Relaxed point defects in Sc4SSe3Cl4 (P21/m)

Each is one defect in a periodic cell, named by the atoms that it adds and removes. Nearby atoms may have rearranged, and its site needn't be the most stable one. Unless it was free, the lattice is the bulk crystal's, which may come from another functional.

One Cl vacancy (Cl31S8Sc32Se24, charge -1, atomic moments summing to 1.4 μB), relaxed in r2SCAN+rVV10:
95
Lattice="-0.0034 7.4526 -7.3985 -0.0034 -7.4526 -7.3985 -21.131 0 -0.0446" pbc="T T T"
Se -3.92 0.937 -13.855
Sc -17.271 0.928 -13.84
Sc -11.925 0.925 -13.768
Sc -6.574 0.94 -13.726
Sc -1.25 0.934 -13.737
Cl -17.268 -0.93 -12.159
Cl -11.905 -0.938 -12.092
Cl -6.6 -0.924 -12.05
Cl -1.226 -0.915 -12.036
Cl -14.548 -2.808 -10.202
Cl -9.224 -2.791 -10.167
Cl -14.543 0.922 -10.195
Cl -9.228 0.934 -10.169
Cl -14.548 4.654 -10.2
Cl -9.225 4.663 -10.167
Cl -19.931 -2.823 -10.132
Cl -3.833 -2.797 -10.093
Cl -3.849 0.937 -10.089
Cl -19.928 4.673 -10.134
Cl -3.834 4.675 -10.097
Sc -14.567 -4.668 -8.517
Sc -9.212 -4.65 -8.486
Sc -14.584 -0.949 -8.525
Sc -9.21 -0.926 -8.492
Sc -14.584 2.793 -8.523
Sc -9.21 2.797 -8.494
Sc -19.9 -4.718 -8.445
Se -17.227 -4.665 -8.397
Sc -3.843 -4.656 -8.409
Se -17.253 -0.929 -8.439
Sc -3.821 -0.937 -8.416
Se -17.252 2.779 -8.447
Sc -3.821 2.814 -8.421
Se -11.891 -4.664 -8.316
Se -6.544 -4.651 -8.28
Sc -19.894 -1.186 -8.286
Se -11.894 -0.937 -8.319
Se -6.539 -0.924 -8.283
Se -11.893 2.789 -8.318
Se -6.539 2.802 -8.282
Sc -19.892 3.038 -8.283
Se -11.891 6.517 -8.318
Se -6.545 6.531 -8.279
S -1.279 -0.929 -8.197
S -1.279 2.797 -8.19
S -1.305 -4.66 -8.143
S -1.307 6.526 -8.141
S -19.832 0.926 -6.84
S -19.828 -6.528 -6.633
Se -14.578 -6.529 -6.567
S -19.826 -2.936 -6.559
Se -14.586 -2.809 -6.566
Se -14.605 0.921 -6.579
Se -14.585 4.655 -6.567
S -19.826 4.792 -6.56
Se -9.243 -6.517 -6.548
Se -9.243 -2.786 -6.546
Se -3.912 -2.799 -6.456
Sc -17.282 0.93 -6.484
Se -9.244 0.935 -6.547
Se -3.893 0.941 -6.475
Sc -17.269 4.645 -6.452
Se -9.243 4.656 -6.549
Se -3.912 4.675 -6.459
Sc -17.271 -2.797 -6.447
Sc -11.926 -2.8 -6.374
Sc -1.246 -2.786 -6.353
Sc -11.927 0.924 -6.38
Sc -1.233 0.931 -6.4
Sc -11.925 4.652 -6.374
Sc -6.565 -2.787 -6.334
Sc -6.567 0.937 -6.342
Sc -6.566 4.665 -6.334
Sc -1.245 4.656 -6.346
Cl -17.264 -4.672 -4.754
Cl -17.339 -0.912 -4.787
Cl -17.337 2.769 -4.783
Cl -11.902 -4.662 -4.694
Cl -6.597 -4.648 -4.651
Cl -11.916 -0.934 -4.697
Cl -6.578 -0.92 -4.656
Cl -1.178 -0.905 -4.684
Cl -11.916 2.785 -4.699
Cl -6.577 2.797 -4.658
Cl -1.179 2.768 -4.683
Cl -1.226 -4.667 -4.641
Cl -19.922 0.928 -2.773
Cl -14.548 0.924 -2.799
Cl -9.22 0.937 -2.764
Cl -3.825 0.939 -2.693
Sc -19.899 -0.884 -1.052
Sc -14.565 -0.937 -1.118
Sc -9.209 -0.929 -1.089
Se -17.225 -0.933 -0.998
Sc -3.841 -0.919 -1.013

One Cl vacancy (Cl31S8Sc32Se24, charge -3), relaxed in r2SCAN+rVV10:
95
Lattice="-0.0034 7.4526 -7.3985 -0.0034 -7.4526 -7.3985 -21.131 0 -0.0446" pbc="T T T"
Sc -17.298 0.928 -13.888
Sc -11.941 0.924 -13.783
Se -3.927 0.937 -13.81
Sc -1.239 0.929 -13.787
Sc -6.552 0.939 -13.75
Cl -17.251 -0.923 -12.178
Cl -11.885 -0.942 -12.099
Cl -6.621 -0.928 -12.064
Cl -1.24 -0.918 -12.059
Cl -14.532 -2.812 -10.193
Cl -9.227 -2.793 -10.168
Cl -14.526 0.923 -10.182
Cl -9.23 0.934 -10.175
Cl -14.533 4.659 -10.185
Cl -9.227 4.664 -10.167
Cl -19.934 -2.819 -10.117
Cl -3.853 -2.803 -10.077
Cl -3.868 0.936 -10.07
Cl -19.931 4.684 -10.111
Cl -3.853 4.681 -10.081
Sc -14.588 -4.669 -8.488
Sc -9.207 -4.651 -8.475
Sc -14.609 -0.957 -8.51
Se -17.26 -0.926 -8.486
Sc -9.208 -0.926 -8.489
Se -17.26 2.774 -8.48
Sc -14.608 2.801 -8.503
Sc -9.208 2.795 -8.489
Sc -19.9 -4.716 -8.397
Se -17.225 -4.654 -8.436
Sc -3.821 -4.665 -8.371
Sc -3.802 -0.949 -8.393
Sc -3.801 2.824 -8.4
Se -11.887 -4.665 -8.326
Se -6.546 -4.651 -8.295
Sc -19.896 -1.193 -8.265
Se -11.89 -0.938 -8.33
Se -6.545 -0.924 -8.297
Se -11.889 2.787 -8.332
Se -6.543 2.799 -8.296
Sc -19.894 3.049 -8.264
Se -11.886 6.516 -8.328
Se -6.545 6.528 -8.293
S -1.307 -4.653 -8.179
S -1.276 -0.927 -8.222
S -1.276 2.797 -8.229
S -1.306 6.512 -8.179
S -19.831 0.928 -6.825
S -19.83 -6.52 -6.566
Se -9.244 -6.517 -6.552
Se -9.244 -2.781 -6.553
Se -14.604 0.919 -6.569
Se -9.244 0.933 -6.55
Se -9.244 4.652 -6.555
Se -14.574 -6.525 -6.538
S -19.83 -2.933 -6.515
Sc -17.293 -2.793 -6.485
Se -14.586 -2.807 -6.546
Sc -17.293 0.92 -6.517
Se -3.893 0.94 -6.461
Sc -17.291 4.65 -6.484
Se -14.586 4.658 -6.544
S -19.828 4.795 -6.52
Sc -11.94 -2.802 -6.391
Sc -6.547 -2.79 -6.359
Se -3.914 -2.802 -6.422
Sc -1.237 -2.797 -6.383
Sc -11.936 0.925 -6.403
Sc -6.554 0.936 -6.367
Sc -1.224 0.941 -6.429
Sc -11.941 4.651 -6.393
Sc -6.548 4.664 -6.358
Se -3.914 4.672 -6.423
Sc -1.236 4.655 -6.383
Cl -17.25 -4.671 -4.783
Cl -17.325 -0.914 -4.804
Cl -17.326 2.763 -4.81
Cl -11.883 -4.661 -4.7
Cl -1.24 -4.679 -4.661
Cl -6.62 -4.648 -4.665
Cl -11.907 -0.932 -4.709
Cl -6.593 -0.92 -4.672
Cl -1.186 -0.902 -4.711
Cl -11.907 2.782 -4.708
Cl -6.593 2.793 -4.671
Cl -1.189 2.772 -4.7
Cl -14.534 0.925 -2.784
Cl -9.221 0.937 -2.765
Cl -19.927 0.936 -2.743
Cl -3.842 0.936 -2.672
Sc -14.583 -0.93 -1.086
Sc -9.204 -0.928 -1.077
Sc -19.895 -0.866 -0.999
Se -17.221 -0.943 -1.039
Sc -3.816 -0.916 -0.972

One Cl vacancy (Cl31S8Sc32Se24, charge -2, atomic moments summing to 0.7 μB), relaxed in r2SCAN+rVV10:
95
Lattice="-0.0034 7.4526 -7.3985 -0.0034 -7.4526 -7.3985 -21.131 0 -0.0446" pbc="T T T"
Sc -17.279 0.947 -13.862
Sc -11.93 0.927 -13.778
Se -3.918 0.928 -13.835
Sc -6.561 0.943 -13.737
Sc -1.238 0.954 -13.748
Cl -17.254 -0.918 -12.16
Cl -11.892 -0.94 -12.097
Cl -6.61 -0.927 -12.059
Cl -1.231 -0.908 -12.034
Cl -1.234 2.785 -12.029
Cl -14.535 -2.805 -10.198
Cl -9.222 -2.789 -10.172
Cl -14.531 0.923 -10.19
Cl -9.226 0.937 -10.169
Cl -14.538 4.658 -10.195
Cl -9.222 4.668 -10.17
Cl -19.929 -2.814 -10.117
Cl -3.844 -2.798 -10.077
Cl -3.858 0.936 -10.08
Cl -19.925 4.674 -10.121
Cl -3.84 4.674 -10.084
Sc -14.579 -4.664 -8.497
Sc -9.208 -4.644 -8.481
Sc -14.599 -0.956 -8.514
Se -17.257 -0.917 -8.463
Sc -9.209 -0.928 -8.491
Sc -14.592 2.794 -8.518
Sc -9.208 2.802 -8.493
Sc -19.896 -4.716 -8.409
Sc -3.824 -4.664 -8.384
Se -17.222 -4.646 -8.417
Sc -3.808 -0.944 -8.396
Se -17.253 2.787 -8.448
Sc -3.81 2.808 -8.408
Se -11.885 -4.664 -8.323
Se -6.543 -4.651 -8.288
Sc -19.893 -1.188 -8.268
Se -11.892 -0.937 -8.327
Se -6.543 -0.925 -8.292
Se -11.892 2.79 -8.324
Se -6.54 2.803 -8.29
Sc -19.892 3.035 -8.268
Se -11.891 6.517 -8.324
Se -6.542 6.529 -8.284
S -1.304 -4.647 -8.159
S -1.275 -0.925 -8.205
S -1.277 2.811 -8.196
S -1.303 6.536 -8.149
S -19.827 0.925 -6.823
S -19.824 -6.538 -6.606
Se -14.573 -6.531 -6.556
Se -9.24 -6.513 -6.551
Se -14.582 -2.806 -6.552
Se -14.601 0.924 -6.576
Se -9.238 0.938 -6.553
Se -14.577 4.65 -6.557
S -19.824 -2.935 -6.533
Sc -17.279 -2.783 -6.465
Se -9.241 -2.782 -6.547
Sc -17.283 0.927 -6.495
Se -3.887 0.94 -6.461
Sc -17.269 4.669 -6.462
Se -9.239 4.656 -6.55
S -19.821 4.787 -6.543
Sc -11.931 -2.801 -6.386
Se -3.909 -2.804 -6.438
Sc -1.237 -2.787 -6.363
Sc -11.928 0.921 -6.393
Sc -6.555 0.934 -6.357
Sc -1.224 0.939 -6.413
Sc -11.926 4.653 -6.384
Se -3.912 4.669 -6.445
Sc -6.553 -2.789 -6.349
Sc -6.557 4.663 -6.344
Sc -1.238 4.672 -6.35
Cl -17.253 -4.665 -4.761
Cl -17.327 -0.909 -4.785
Cl -17.325 2.774 -4.801
Cl -11.889 -4.661 -4.698
Cl -6.607 -4.648 -4.656
Cl -11.907 -0.934 -4.703
Cl -6.589 -0.921 -4.665
Cl -1.181 -0.901 -4.692
Cl -11.908 2.783 -4.708
Cl -6.585 2.793 -4.666
Cl -1.182 2.772 -4.688
Cl -19.922 0.935 -2.751
Cl -14.538 0.926 -2.785
Cl -9.216 0.94 -2.762
Cl -3.831 0.937 -2.68
Sc -14.574 -0.936 -1.102
Sc -9.207 -0.926 -1.083
Sc -19.894 -0.883 -1.029
Se -17.223 -0.922 -1.019
Sc -3.826 -0.922 -0.993

One Cl vacancy (Cl31S8Sc32Se24, atomic moments summing to 0.7 μB), relaxed in r2SCAN+rVV10:
95
Lattice="-0.0034 7.4526 -7.3985 -0.0034 -7.4526 -7.3985 -21.131 0 -0.0446" pbc="T T T"
Se -3.908 0.936 -13.867
Sc -17.259 0.933 -13.832
Sc -11.916 0.926 -13.765
Sc -6.576 0.945 -13.718
Sc -1.249 0.955 -13.722
Cl -17.296 -0.925 -12.131
Cl -11.915 -0.939 -12.09
Cl -6.583 -0.924 -12.046
Cl -1.199 -0.904 -12.009
Cl -1.212 2.79 -12.011
Cl -14.554 -2.806 -10.211
Cl -9.218 -2.79 -10.173
Cl -14.569 0.923 -10.209
Cl -9.22 0.936 -10.17
Cl -9.218 4.664 -10.173
Cl -19.927 -2.816 -10.145
Cl -3.82 -2.792 -10.098
Cl -3.818 0.942 -10.103
Cl -19.926 4.668 -10.147
Cl -3.818 4.676 -10.103
Sc -19.899 -4.717 -8.463
Sc -14.561 -4.667 -8.528
Sc -9.211 -4.649 -8.496
Sc -14.571 -0.949 -8.535
Sc -9.211 -0.929 -8.5
Sc -14.563 2.788 -8.545
Sc -9.211 2.8 -8.503
Se -17.227 -4.661 -8.381
Sc -3.848 -4.655 -8.421
Se -17.254 -0.93 -8.411
Sc -3.835 -0.93 -8.425
Se -17.257 2.803 -8.403
Sc -3.845 2.806 -8.438
Se -11.89 -4.663 -8.315
Se -6.542 -4.649 -8.275
Sc -19.894 -1.168 -8.312
Se -11.896 -0.936 -8.321
Se -6.54 -0.924 -8.28
Se -11.897 2.791 -8.317
Se -6.537 2.807 -8.278
Sc -19.895 3.012 -8.317
Se -11.895 6.516 -8.317
Se -6.542 6.53 -8.271
S -1.279 -0.932 -8.166
S -1.304 -4.651 -8.127
S -1.278 2.824 -8.145
S -1.303 6.536 -8.112
S -19.83 0.93 -6.857
S -19.825 -6.532 -6.664
Se -14.579 -6.533 -6.579
S -19.825 -2.913 -6.594
Se -14.584 -2.804 -6.574
Se -14.601 0.927 -6.593
Se -9.236 0.937 -6.554
Se -14.579 4.643 -6.579
S -19.824 4.75 -6.606
Se -9.237 -6.517 -6.549
Se -9.238 -2.786 -6.546
Se -3.904 -2.792 -6.469
Sc -17.273 0.929 -6.458
Se -3.884 0.946 -6.485
Se -9.236 4.657 -6.548
Se -3.905 4.668 -6.476
Sc -17.252 -2.802 -6.423
Sc -11.915 -2.799 -6.37
Sc -11.918 0.92 -6.372
Sc -1.232 0.932 -6.374
Sc -17.231 4.675 -6.414
Sc -11.906 4.654 -6.367
Sc -6.571 -2.786 -6.325
Sc -1.255 -2.789 -6.325
Sc -6.565 0.936 -6.331
Sc -6.577 4.666 -6.32
Sc -1.267 4.686 -6.301
Cl -17.341 -0.915 -4.767
Cl -17.341 2.782 -4.772
Cl -17.282 -4.674 -4.736
Cl -11.909 -4.661 -4.693
Cl -11.917 -0.935 -4.693
Cl -1.175 -0.907 -4.662
Cl -11.918 2.786 -4.7
Cl -6.568 2.798 -4.653
Cl -1.178 2.78 -4.665
Cl -6.583 -4.646 -4.643
Cl -6.57 -0.919 -4.65
Cl -14.552 -2.799 -2.814
Cl -19.923 0.926 -2.788
Cl -14.554 0.922 -2.806
Cl -9.214 0.936 -2.768
Cl -3.811 0.942 -2.705
Sc -19.899 -0.883 -1.073
Sc -14.559 -0.939 -1.134
Sc -9.21 -0.928 -1.099
Se -17.228 -0.931 -0.98
Sc -3.848 -0.913 -1.03

One Cl vacancy (Cl63S16Sc64Se48, charge +1), relaxed in r2SCAN+rVV10:
191
Lattice="0 14.9051 0 -0.0069 7.4526 -14.7971 -21.131 0 -0.0446" pbc="T T T"
S -19.836 8.382 -14.11
S -19.837 12.11 -14.107
S -19.839 15.834 -14.107
S -19.837 19.561 -14.107
Se -14.601 8.38 -13.958
Se -14.601 12.108 -13.956
Se -14.6 15.832 -13.957
Se -14.601 19.559 -13.956
Se -9.244 8.385 -13.93
Se -3.9 8.388 -13.858
Se -9.244 12.114 -13.927
Se -3.901 12.113 -13.861
Se -9.245 15.838 -13.929
Se -3.904 15.841 -13.862
Se -9.244 19.564 -13.927
Se -3.901 19.567 -13.86
Sc -17.284 8.379 -13.821
Sc -17.288 12.105 -13.807
Sc -17.287 15.831 -13.804
Sc -17.287 19.559 -13.807
Sc -11.925 8.384 -13.748
Sc -6.576 8.388 -13.71
Sc -1.234 8.385 -13.722
Sc -11.926 12.108 -13.748
Sc -6.577 12.115 -13.707
Sc -1.233 12.106 -13.704
Sc -11.926 15.836 -13.749
Sc -6.579 15.841 -13.711
Sc -1.237 15.839 -13.709
Sc -11.925 19.558 -13.748
Sc -6.576 19.565 -13.706
Sc -1.233 19.568 -13.704
Cl -17.345 6.527 -12.128
Cl -11.922 6.519 -12.073
Cl -17.347 10.232 -12.127
Cl -11.923 10.246 -12.07
Cl -17.322 13.965 -12.128
Cl -11.921 13.972 -12.072
Cl -17.325 17.697 -12.128
Cl -11.921 17.697 -12.07
Cl -6.573 6.525 -12.03
Cl -1.161 6.541 -12.01
Cl -1.161 10.227 -12.01
Cl -6.574 10.25 -12.031
Cl -6.575 13.979 -12.03
Cl -1.208 13.972 -12.024
Cl -6.576 17.702 -12.03
Cl -1.21 17.704 -12.022
Cl -14.605 8.382 -10.212
Cl -9.22 8.386 -10.171
Cl -14.579 12.112 -10.202
Cl -9.221 12.115 -10.163
Cl -19.925 15.836 -10.191
Cl -14.584 15.833 -10.199
Cl -9.221 15.839 -10.165
Cl -14.58 19.554 -10.203
Cl -9.22 19.565 -10.163
Cl -3.789 8.387 -10.107
Cl -19.923 12.126 -10.147
Cl -3.813 12.121 -10.102
Cl -3.808 15.843 -10.097
Cl -19.924 19.541 -10.147
Cl -3.81 19.563 -10.101
Sc -14.561 6.519 -8.543
Sc -9.211 6.527 -8.5
Sc -14.559 10.244 -8.54
Sc -9.211 10.246 -8.501
Sc -19.905 14.027 -8.481
Sc -14.557 13.976 -8.526
Sc -9.213 13.98 -8.494
Sc -19.906 17.643 -8.478
Sc -14.558 17.691 -8.526
Sc -9.213 17.699 -8.494
Se -17.268 6.505 -8.381
Sc -3.852 6.523 -8.44
Se -17.266 10.258 -8.379
Sc -3.853 10.254 -8.443
Sc -3.858 13.983 -8.428
Sc -3.858 17.701 -8.427
Sc -19.894 6.283 -8.32
Se -11.899 6.519 -8.309
Se -6.534 6.523 -8.274
Se -11.897 10.247 -8.308
Se -6.534 10.252 -8.272
Sc -19.892 10.479 -8.318
Se -17.236 13.978 -8.341
Se -11.895 13.969 -8.3
Se -6.541 13.975 -8.264
Se -17.237 17.689 -8.341
Se -11.895 17.702 -8.298
Se -6.541 17.707 -8.263
S -1.271 6.495 -8.137
S -1.271 10.272 -8.138
S -1.301 13.982 -8.096
S -1.302 17.695 -8.093
S -19.836 8.38 -6.877
S -19.834 15.835 -6.669
S -19.833 4.565 -6.603
Se -14.588 4.665 -6.574
Se -14.605 8.38 -6.584
Se -14.588 12.098 -6.573
S -19.834 12.2 -6.604
Se -14.588 15.833 -6.564
Se -9.24 4.664 -6.541
Se -3.908 4.67 -6.477
Se -9.24 8.386 -6.541
Se -3.891 8.388 -6.493
Se -9.241 12.106 -6.541
Se -3.91 12.106 -6.48
Se -9.239 15.839 -6.535
Se -3.906 15.841 -6.47
Sc -17.23 4.636 -6.386
Sc -17.275 8.381 -6.435
Sc -11.919 8.38 -6.353
Sc -1.239 8.383 -6.356
Sc -17.23 12.127 -6.383
Sc -17.26 15.833 -6.389
Sc -1.282 4.639 -6.283
Sc -11.908 4.659 -6.344
Sc -6.583 4.665 -6.308
Sc -6.573 8.387 -6.317
Sc -11.908 12.107 -6.344
Sc -6.584 12.112 -6.308
Sc -1.283 12.132 -6.288
Sc -11.914 15.833 -6.345
Sc -6.578 15.84 -6.306
Sc -1.253 15.837 -6.295
Cl -17.348 6.533 -4.752
Cl -17.343 10.228 -4.752
Cl -17.3 2.792 -4.712
Cl -11.92 2.795 -4.676
Cl -11.922 6.525 -4.676
Cl -1.186 6.543 -4.654
Cl -11.921 10.238 -4.678
Cl -1.186 10.227 -4.658
Cl -17.302 13.97 -4.71
Cl -11.919 13.969 -4.674
Cl -6.566 2.802 -4.636
Cl -1.226 2.793 -4.609
Cl -6.56 6.531 -4.638
Cl -6.56 10.245 -4.64
Cl -6.566 13.974 -4.635
Cl -1.225 13.976 -4.61
Cl -19.927 4.656 -2.791
Cl -14.569 4.656 -2.792
Cl -9.216 4.661 -2.761
Cl -19.923 8.383 -2.792
Cl -14.571 8.38 -2.792
Cl -9.215 8.388 -2.76
Cl -19.928 12.108 -2.79
Cl -14.569 12.104 -2.791
Cl -9.215 12.11 -2.761
Cl -19.924 15.836 -2.791
Cl -14.566 15.834 -2.788
Cl -9.215 15.84 -2.756
Cl -3.811 4.664 -2.69
Cl -3.808 8.389 -2.694
Cl -3.811 12.114 -2.69
Cl -3.816 15.84 -2.689
Sc -19.9 2.794 -1.106
Sc -14.561 2.795 -1.111
Sc -9.212 2.801 -1.082
Sc -19.902 6.519 -1.106
Sc -14.563 6.518 -1.111
Sc -9.213 6.523 -1.083
Sc -19.902 10.245 -1.104
Sc -14.562 10.242 -1.111
Sc -9.212 10.25 -1.082
Sc -19.901 13.971 -1.107
Sc -14.562 13.967 -1.112
Sc -9.212 13.972 -1.083
Se -17.233 2.794 -0.961
Sc -3.85 2.798 -1.013
Se -17.234 6.516 -0.954
Sc -3.85 6.528 -1.015
Se -17.234 10.243 -0.953
Sc -3.849 10.25 -1.015
Se -17.234 13.967 -0.961
Sc -3.85 13.977 -1.012
Se -11.895 2.794 -0.902
Se -6.538 2.8 -0.864
Se -11.895 6.521 -0.901
Se -6.538 6.525 -0.865
Se -11.895 10.245 -0.903
Se -6.538 10.252 -0.865
Se -11.895 13.972 -0.9
Se -6.538 13.975 -0.863
S -1.297 2.798 -0.708
S -1.298 6.518 -0.702
S -1.298 10.253 -0.703
S -1.298 13.972 -0.708

One Cl vacancy (Cl31S8Sc32Se24, charge +1), relaxed in HSE06:
95
Lattice="-0.0034 7.4526 -7.3985 -0.0034 -7.4526 -7.3985 -21.131 0 -0.0446" pbc="T T T"
Sc -17.258 0.926 -13.828
Sc -11.913 0.929 -13.754
Sc -6.589 0.935 -13.718
Sc -1.26 0.934 -13.726
Cl -17.332 -0.924 -12.14
Cl -11.924 -0.936 -12.096
Cl -6.574 -0.93 -12.059
Cl -1.171 -0.912 -12.023
Cl -1.171 2.776 -12.022
Cl -19.922 -2.806 -10.159
Cl -14.57 -2.805 -10.196
Cl -9.225 -2.794 -10.153
Cl -14.597 0.927 -10.194
Cl -9.225 0.933 -10.158
Cl -19.922 4.665 -10.159
Cl -14.569 4.658 -10.196
Cl -9.224 4.66 -10.153
Cl -3.809 -2.799 -10.096
Cl -3.778 0.935 -10.092
Cl -3.81 4.67 -10.096
Sc -19.905 -4.709 -8.498
Sc -14.546 -4.668 -8.534
Sc -9.214 -4.659 -8.497
Sc -14.548 -0.941 -8.541
Sc -9.214 -0.928 -8.501
Sc -14.55 2.794 -8.542
Sc -9.215 2.794 -8.501
Se -17.236 -4.663 -8.352
Sc -3.864 -4.66 -8.433
Se -17.265 -0.951 -8.388
Sc -3.861 -0.935 -8.441
Se -17.266 2.804 -8.389
Sc -3.86 2.806 -8.442
Se -17.236 6.518 -8.353
Se -11.894 -4.659 -8.292
Se -6.539 -4.654 -8.258
Sc -19.895 -1.172 -8.333
Se -11.898 -0.934 -8.298
Se -6.534 -0.929 -8.264
Se -11.899 2.792 -8.297
Se -6.534 2.799 -8.265
Sc -19.896 3.03 -8.334
Se -11.895 6.518 -8.293
Se -6.54 6.524 -8.259
S -1.299 -4.66 -8.098
S -1.27 -0.963 -8.135
S -1.27 2.827 -8.137
S -1.3 6.525 -8.098
S -19.837 0.93 -6.919
S -19.833 -6.522 -6.706
Se -14.59 -6.526 -6.591
Se -9.242 -6.52 -6.556
S -19.834 -2.895 -6.629
Se -14.595 -2.795 -6.594
Se -9.242 -2.79 -6.559
Se -14.612 0.927 -6.609
Se -9.241 0.933 -6.562
Se -14.593 4.648 -6.594
Se -9.241 4.656 -6.559
S -19.834 4.753 -6.631
Se -3.904 -6.517 -6.489
Se -3.903 -2.79 -6.492
Sc -17.276 0.927 -6.46
Se -3.883 0.935 -6.513
Se -3.903 4.66 -6.493
Sc -17.23 -2.819 -6.406
Sc -11.906 -2.796 -6.355
Sc -11.916 0.928 -6.36
Sc -1.235 0.934 -6.375
Sc -17.229 4.673 -6.407
Sc -11.905 4.655 -6.356
Sc -6.589 -2.79 -6.319
Sc -1.283 -2.816 -6.298
Sc -6.577 0.936 -6.327
Sc -6.589 4.661 -6.32
Sc -1.283 4.682 -6.298
Cl -17.352 -0.921 -4.786
Cl -17.353 2.775 -4.786
Cl -17.327 -4.675 -4.742
Cl -11.92 -4.658 -4.697
Cl -6.57 -4.652 -4.66
Cl -11.921 -0.93 -4.7
Cl -6.566 -0.924 -4.665
Cl -1.171 -0.912 -4.681
Cl -11.921 2.789 -4.701
Cl -6.566 2.794 -4.665
Cl -1.171 2.777 -4.679
Cl -19.916 0.93 -2.796
Cl -14.565 0.927 -2.796
Cl -9.221 0.933 -2.756
Cl -3.806 0.936 -2.696
Sc -19.902 -0.884 -1.099
Sc -14.544 -0.932 -1.135
Sc -9.212 -0.928 -1.098
Sc -3.861 -0.921 -1.035

One Cl vacancy (Cl31S8Sc32Se24, atomic moments summing to 0.7 μB), relaxed in HSE06:
95
Lattice="-0.0034 7.4526 -7.3985 -0.0034 -7.4526 -7.3985 -21.131 0 -0.0446" pbc="T T T"
Se -3.904 0.926 -13.881
Sc -11.914 0.934 -13.765
Sc -17.26 0.952 -13.821
Sc -6.577 0.938 -13.728
Sc -1.248 0.964 -13.711
Cl -17.318 -0.916 -12.141
Cl -11.919 -0.935 -12.106
Cl -6.576 -0.932 -12.067
Cl -1.176 -0.904 -12.02
Cl -1.229 2.778 -12.034
Cl -14.566 -2.799 -10.183
Cl -9.222 -2.792 -10.156
Cl -14.562 0.932 -10.188
Cl -9.224 0.934 -10.157
Cl -14.568 4.663 -10.188
Cl -9.222 4.661 -10.155
Cl -19.921 -2.829 -10.118
Cl -3.806 -2.799 -10.082
Cl -3.828 0.936 -10.079
Cl -19.923 4.659 -10.136
Cl -3.804 4.671 -10.088
Sc -19.901 -4.715 -8.458
Sc -14.561 -4.658 -8.517
Sc -9.211 -4.65 -8.492
Sc -14.592 -0.944 -8.513
Sc -9.211 -0.931 -8.493
Sc -14.556 2.789 -8.542
Sc -9.211 2.794 -8.501
Se -17.234 -4.67 -8.379
Sc -3.845 -4.652 -8.413
Se -17.26 -0.908 -8.412
Sc -3.813 -0.948 -8.403
Se -17.265 2.824 -8.39
Sc -3.85 2.798 -8.441
Se -11.893 -4.662 -8.305
Se -6.537 -4.661 -8.272
Sc -19.906 -1.193 -8.273
Se -11.901 -0.932 -8.305
Se -6.534 -0.928 -8.274
Se -11.897 2.798 -8.303
Se -6.534 2.802 -8.269
Sc -19.895 3.015 -8.312
Se -17.237 6.526 -8.35
Se -11.894 6.517 -8.3
Se -6.535 6.52 -8.265
S -1.283 -0.901 -8.173
S -1.296 -4.671 -8.127
S -1.269 2.842 -8.132
S -1.296 6.532 -8.087
S -19.832 0.945 -6.867
S -19.827 -6.548 -6.676
Se -14.583 -6.529 -6.586
Se -9.238 -6.521 -6.562
S -19.82 -2.975 -6.563
Se -14.592 -2.802 -6.586
Se -9.237 -2.79 -6.563
Se -14.607 0.939 -6.595
Se -9.238 0.938 -6.564
Se -14.587 4.651 -6.596
Se -9.239 4.658 -6.564
S -19.83 4.751 -6.618
Sc -17.299 -2.783 -6.465
Se -3.895 -2.806 -6.475
Sc -17.277 0.935 -6.47
Se -3.882 0.946 -6.494
Se -3.902 4.658 -6.488
Sc -11.924 -2.795 -6.376
Sc -1.204 -2.77 -6.373
Sc -11.919 0.922 -6.376
Sc -1.23 0.935 -6.381
Sc -17.231 4.685 -6.403
Sc -11.906 4.655 -6.364
Sc -6.556 -2.79 -6.342
Sc -6.567 0.924 -6.342
Sc -6.581 4.659 -6.327
Sc -1.275 4.693 -6.289
Cl -17.255 -4.673 -4.756
Cl -17.358 -0.906 -4.802
Cl -17.339 2.791 -4.786
Cl -11.907 -4.659 -4.708
Cl -6.583 -4.656 -4.671
Cl -11.919 -0.93 -4.71
Cl -6.568 -0.928 -4.673
Cl -1.156 -0.898 -4.694
Cl -11.918 2.789 -4.712
Cl -6.569 2.79 -4.675
Cl -1.179 2.791 -4.679
Cl -19.915 0.918 -2.779
Cl -14.562 0.931 -2.791
Cl -9.218 0.935 -2.755
Cl -3.804 0.933 -2.683
Sc -19.902 -0.883 -1.086
Sc -14.553 -0.924 -1.133
Sc -9.207 -0.926 -1.1
Sc -3.846 -0.923 -1.028
